Relaxed surfaces of Bi6SeO12 (R-3)

Miller indices refer to the conventional cell with roughly a = 10.4 Å, c = 9.4 Å. A slab's termination, or an adsorbate's site, needn't be the most stable one. Unless it was free, the lattice is the bulk crystal's, which may come from another functional.

A (11-20) slab (18 Bi, 36 O and 3 Se atoms), relaxed in r2SCAN:
57
Lattice="6.7464 0 0 -2.5774 8.1852 0 0 0 29.3219" pbc="T T F"
Bi 3.017 5.298 7.429
O 1.889 3.021 7.648
Bi -0.138 3.452 8.074
O 1.135 5.602 8.243
O 3.821 7.136 8.173
O 6.093 1.418 8.657
Bi 3.134 1.67 8.726
O 4.106 4.199 8.827
O 1.628 0.183 9.208
Se 4.035 8.163 9.606
O -0.106 3.964 10.111
O 2.251 7.947 10.101
Bi 0.707 6.349 10.235
O 2.857 2.468 10.652
O 4.55 6.746 10.67
Bi 4.182 4.577 10.969
O 0.038 1.006 11.131
O 2.11 5.076 11.342
Bi 0.981 2.959 11.754
Bi 4.401 1.076 12.418
O 0.666 7.161 12.758
O 5.323 3.017 13.201
Bi -1.433 7.655 13.187
O 2.448 1.597 13.382
O 4.916 5.485 13.601
Bi 2.047 5.908 13.913
O 5.466 0.029 13.994
O 0.476 4.347 14.212
Se -1.289 4.093 14.661
O 3.693 3.839 15.11
O -1.297 8.156 15.328
Bi 2.122 2.277 15.409
O -0.747 2.7 15.721
O 1.721 6.589 15.94
Bi 5.602 0.53 16.135
O -1.154 5.168 16.121
O 3.503 1.024 16.564
Bi -0.232 7.109 16.904
Bi 3.188 5.226 17.568
O 2.059 3.109 17.979
O 4.131 7.179 18.191
Bi -0.013 3.608 18.353
O -0.381 1.44 18.652
O 1.312 5.717 18.67
Bi 3.462 1.837 19.087
O 1.918 0.238 19.221
O 4.275 4.221 19.211
Se 0.134 0.022 19.716
O 2.541 8.002 20.114
O 0.063 3.986 20.495
Bi 1.035 6.515 20.596
O -1.924 6.767 20.665
O 0.348 1.049 21.149
O 3.034 2.583 21.079
Bi 4.307 4.733 21.248
O 2.28 5.164 21.674
Bi 1.152 2.887 21.893

A (21-31) slab (24 Bi, 48 O and 4 Se atoms), relaxed in r2SCAN with the first 32 atoms held:
76
Lattice="6.7464 0 0 2.8803 13.336 0 0 0 26.8754" pbc="T T F"
O 7.413 5.284 11.275
O 4.917 3.44 11.447
O 0.466 2.142 11.513
Se 5.458 1.735 11.84
Bi 1.84 7.397 11.824
Bi 8.447 11.212 11.812
Bi 5.013 13.11 11.817
Bi 2.036 3.697 11.863
Bi 5.349 5.594 11.868
Bi 5.209 9.409 11.856
O 5.998 0.031 12.233
O 3.703 1.329 12.167
O 6.382 11.522 12.405
O 2.876 5.801 12.867
O 6.681 7.424 12.879
O 2.711 8.881 13.255
O 5.627 2.125 13.621
O 1.657 3.583 13.997
O 5.462 5.205 14.008
O 4.836 12.82 14.47
O 9.086 10.975 14.642
O 4.635 9.677 14.708
Bi 3.129 1.597 15.02
Bi 2.989 5.412 15.007
Bi 6.302 7.31 15.012
Se 2.88 9.271 15.035
Bi 6.498 3.609 15.051
Bi 6.205 11.233 15.059
Bi 9.518 13.13 15.064
O 3.421 7.567 15.429
O 7.872 8.865 15.363
O 7.671 5.722 15.601
O 3.177 1.742 7.823
O 6.158 11.25 7.835
O 0.334 0.171 7.86
O 6.992 3.574 7.888
O 3.408 6.576 8.04
O 5.768 8.007 8.111
O 3.374 9.216 8.247
Bi 4.439 0.004 8.41
Se 4.21 7.845 8.63
Bi 7.445 9.774 8.574
Bi 4.109 11.656 8.645
Bi 1.268 1.836 8.771
Bi 7.557 5.373 8.758
Bi 4.519 3.562 8.934
O 5.534 5.386 9.479
O 2.555 4.236 9.597
O 8.292 11.529 9.659
O 5.519 13.056 9.722
O 5.235 1.412 10.053
O 4.222 7.854 10.336
O 6.966 9.326 10.616
O 4.095 11.036 10.932
O 7.123 13.306 15.943
O 1.372 1.68 16.259
O 4.116 3.152 16.539
O 3.104 9.594 16.822
O 5.7 11.286 17.153
O 2.926 12.813 17.217
O 5.784 6.771 17.279
O 2.804 5.621 17.396
Bi 3.819 7.445 17.941
Bi 7.527 5.634 18.117
Bi 7.07 9.171 18.104
Se 4.128 3.162 18.245
Bi 7.11 12.686 18.231
Bi 0.893 1.233 18.302
Bi 3.899 11.003 18.465
O 4.964 1.79 18.629
O 2.57 2.999 18.764
O 4.93 4.431 18.836
O 8.092 7.433 18.987
O 8.004 10.836 19.016
O 5.061 13.092 19.04
O 5.161 9.264 19.053

A (10-10) slab (24 Bi, 48 O and 4 Se atoms), relaxed in r2SCAN:
76
Lattice="9.1857 0 0 0 10.4123 0 0 0 27.7558" pbc="T T F"
Bi 6.288 5.934 7.463
O 3.595 5.843 7.631
Bi 3.035 3.876 7.826
O 5.683 4.023 7.981
O 8.272 5.776 8.191
O 1.079 4.252 8.553
Bi 3.155 7.387 9.038
O 5.636 7.095 9.061
O 1.103 6.75 9.397
Se 0.058 5.272 9.597
O 3.643 3.334 9.75
Bi 6.162 3.032 9.823
O 8.205 3.828 9.957
Bi 2.949 0.734 10.32
O 0.604 0.61 10.578
Bi 9.123 8.952 10.647
O 8.226 6.336 10.742
O 3.649 6.461 10.864
O 2.558 9.126 10.889
O 5.031 0.491 11.013
O 1.019 4.784 11.118
O 5.666 4.537 11.227
Bi 6.082 6.768 11.16
O 7.064 9.343 11.364
Bi 3.171 4.447 11.635
Bi 0.042 2.216 11.904
O 7.103 1.49 12.04
O 2.541 1.94 12
Se 6.057 0.022 12.409
O 0.484 8.513 12.627
Bi 2.957 8.191 12.801
O 5.048 8.944 12.8
Bi 9.159 5.925 13.241
O 5.069 1.082 13.553
Bi 6.246 3.709 13.621
O 6.69 5.848 13.551
O 0.543 1.279 13.848
O 8.643 3.928 13.908
O 2.121 5.577 13.857
O 7.065 10.041 13.899
Bi 2.94 1.497 14.135
O 4.117 4.125 14.203
O 2.496 9.77 14.205
Bi 0.027 9.694 14.515
O 4.137 6.675 14.956
Bi 6.229 7.427 14.954
O 8.702 7.106 15.129
Se 3.128 5.184 15.346
O 2.083 3.716 15.716
O 6.645 3.267 15.756
Bi 9.143 2.991 15.852
Bi 6.014 0.759 16.121
O 2.121 6.275 16.392
O 3.52 0.669 16.528
O 8.167 0.422 16.638
Bi 3.104 8.851 16.596
O 4.155 4.716 16.743
O 6.628 6.493 16.867
O 5.537 9.158 16.892
O 0.96 9.283 17.013
Bi 0.063 6.667 17.109
O 8.582 4.597 17.178
Bi 6.236 4.472 17.436
O 0.98 1.379 17.799
Bi 3.024 2.174 17.933
O 5.543 1.873 18.006
Se 9.128 10.347 18.158
O 8.083 8.869 18.359
Bi 6.031 8.232 18.718
O 3.55 8.523 18.695
O 8.107 0.954 19.202
O 0.913 9.843 19.565
O 3.502 1.183 19.775
Bi 6.151 1.33 19.93
O 5.591 9.775 20.125
Bi 2.898 9.684 20.293

A (21-34) slab (36 Bi, 72 O and 6 Se atoms), relaxed in r2SCAN with the first 38 atoms held:
114
Lattice="6.7464 0 0 2.5774 22.3755 0 0 0 24.8561" pbc="T T F"
O 4 8.466 11.039
O 2.414 6.359 11.078
O 6.75 17.306 11.193
O 8.702 20.041 11.2
O 4.917 13.477 11.265
Bi 6.302 0.325 11.419
Bi 1.84 3.514 11.422
Bi 4.278 16.313 11.426
O 6.681 2.461 11.477
Se 4.169 6.696 11.476
Bi 6.498 9.879 11.53
O 1.657 10.932 11.475
Bi 2.036 13.068 11.533
Bi 6.638 19.455 11.525
O 5.998 22.291 11.687
O 2.213 15.728 11.752
O 4.165 18.462 11.759
O 4.338 4.927 11.913
O 5.924 7.034 11.873
O 2.711 2.124 12.943
O 1.126 0.016 12.983
O 5.462 10.964 13.097
O 7.413 13.698 13.104
O 3.628 7.135 13.169
Bi 2.989 9.97 13.331
Bi 7.59 16.358 13.323
Bi 3.129 19.547 13.326
Se 2.88 0.354 13.38
Bi 5.209 3.536 13.434
O 7.114 4.589 13.38
Bi 7.494 6.725 13.437
Bi 5.349 13.113 13.43
O 7.97 18.494 13.381
O 4.71 15.949 13.592
O 7.671 9.385 13.656
O 2.876 12.12 13.663
O 4.635 0.692 13.778
O 5.627 20.96 13.817
O 6.481 19.63 6.549
Bi 6.353 0.488 7.421
O 6.562 7.44 7.613
O 1.612 0.936 7.73
Bi 2.159 3.5 7.74
O 4.297 3.738 7.744
Bi 4.265 6.516 7.655
O 2.013 15.027 7.714
Bi 3.955 15.799 7.704
O 1.56 10.695 7.777
Bi 7.93 12.907 7.771
O 3.718 8.504 7.922
Bi 6.483 9.526 7.937
O 5.713 12.685 7.894
Se 6.555 18.903 7.968
O 2.276 5.713 8.075
O 5.651 17.526 8.06
O 8.746 20.943 8.083
O 8.048 18.315 8.489
O 5.588 1.271 9.23
O 0.505 4.076 9.2
O 3.464 12.658 9.235
O 5.1 14.761 9.18
O 6.016 19.897 9.222
Bi 2.927 0.291 9.427
Bi 0.747 6.487 9.431
Bi 2.973 9.827 9.369
O 3.198 16.804 9.409
Bi 3.139 19.79 9.43
Se 5.11 12.956 9.542
O 7.733 8.846 9.575
Bi 7.826 16.143 9.604
O 2.702 2.451 9.716
Bi 5.226 3.443 9.67
O 4.785 6.168 9.736
O 7.383 13.377 9.793
O 5.556 11.258 9.964
O 3.695 21.817 10.13
O 5.932 7.609 14.726
O 4.071 18.168 14.892
O 2.264 0.882 15.12
O 4.347 4.599 15.14
O 2.243 16.049 15.063
Bi 1.823 3.607 15.186
Bi 1.801 13.283 15.252
Se 4.517 16.469 15.314
O 8.64 20.58 15.281
Bi 6.302 0.563 15.425
Bi 4.122 6.76 15.429
Bi 6.488 9.636 15.426
O 6.428 12.622 15.447
Bi 6.654 19.599 15.487
O 1.461 5.779 15.626
O 3.611 9.529 15.634
O 6.163 16.768 15.622
O 6.545 2.974 15.656
O 4.527 14.665 15.676
O 1.579 11.111 16.367
O 4.774 1.338 16.781
O 7.627 8.483 16.773
O 3.975 11.9 16.796
Se 3.071 10.523 16.888
Bi 3.144 19.9 16.919
O 5.908 20.922 16.934
O 3.914 16.741 16.962
O 2.752 3.312 17.112
Bi 4.89 3.55 17.116
O 5.437 6.114 17.126
O 7.614 14.399 17.142
Bi 8.443 16.519 17.085
O 8.066 18.731 17.079
Bi 2.784 0.535 17.201
Bi 5.672 13.627 17.152
O 3.065 21.986 17.243
Bi 7.443 6.562 17.436
O 3.146 9.796 18.307
